Relaxed point defects in Hg2CdTe2S (Cmc21)

Each is one defect in a periodic cell, named by the atoms that it adds and removes. Nearby atoms may have rearranged, and its site needn't be the most stable one. Unless it was free, the lattice is the bulk crystal's, which may come from another functional.

One interstitial Cd atom (Cd13Hg24S12Te24), relaxed in r2SCAN+rVV10 with the lattice free:
73
Lattice="-13.3883 0.0054 0.0053 -0.0058 0.0071 14.6507 20.0866 11.5508 -21.9785" pbc="T T T"
Cd 13.395 10.476 -18.603
Hg 4.552 10.169 -18.319
Hg 8.742 10.177 -18.287
Cd 6.663 8.818 -14.95
Hg 11.276 9.096 -14.623
Hg 15.471 9.147 -14.619
Te 4.522 10.269 -13.793
Te 8.839 10.254 -13.817
S 13.352 10.369 -13.792
Cd 6.675 6.659 -11.297
Cd 13.322 10.497 -11.236
Hg -2.131 6.181 -11.134
Hg 2.09 6.363 -10.98
Hg 8.841 10.179 -10.984
Hg 4.577 10.192 -10.945
Te 11.224 8.829 -10.184
S 6.696 8.941 -10.17
Te 15.519 9.053 -10.144
Cd -0.02 4.955 -7.691
Cd 6.7 8.805 -7.635
Hg 8.731 5.273 -7.379
Hg 4.538 5.283 -7.308
Hg 15.514 9.094 -7.304
Hg 11.337 8.949 -7.178
Te 2.105 6.4 -6.48
S 6.66 6.522 -6.51
Te 8.841 10.242 -6.463
Te 4.546 10.266 -6.503
S 13.423 10.349 -6.474
Te -2.194 6.299 -6.444
Cd -0.139 2.861 -4.072
Cd 6.66 6.64 -3.971
Hg -4.563 2.499 -3.799
Hg -8.842 2.503 -3.651
Hg 2.108 6.329 -3.642
Hg -2.138 6.398 -3.567
S -0.029 5.094 -2.871
Te 8.82 5.176 -2.881
Te 4.521 5.19 -2.79
S 6.645 8.919 -2.835
Te 15.525 9.027 -2.804
Te 11.2 9.08 -2.817
Cd -6.642 1.14 -0.282
Cd -0.022 4.933 -0.338
Hg 8.695 5.233 -0.064
Hg -2.146 1.403 -0.017
Cd 2.053 1.434 0.01
Hg 4.515 5.315 0.065
Te -2.218 6.369 0.721
S -0.018 2.657 0.802
Te 2.076 6.446 0.836
S 6.659 6.541 0.815
Te -4.539 2.574 0.871
Te 4.512 2.624 0.883
Cd 0.006 2.761 3.343
Hg -4.675 2.443 3.731
Hg -8.855 2.534 3.701
Te -2.188 1.326 4.432
S -0.008 5.052 4.434
S -6.772 1.205 4.504
Te 2.13 1.317 4.522
Te 4.511 5.229 4.515
Te 8.802 5.159 4.453
Cd -6.739 1.087 7.045
Hg -2.115 1.373 7.251
Hg 2.097 1.407 7.363
Te -4.54 2.564 8.051
S -0.042 2.674 8.067
Te -8.872 2.582 8.168
S -6.63 1.307 11.743
Te 1.992 1.412 11.742
Te -2.192 1.352 11.806
Hg -9.021 0.013 13.244
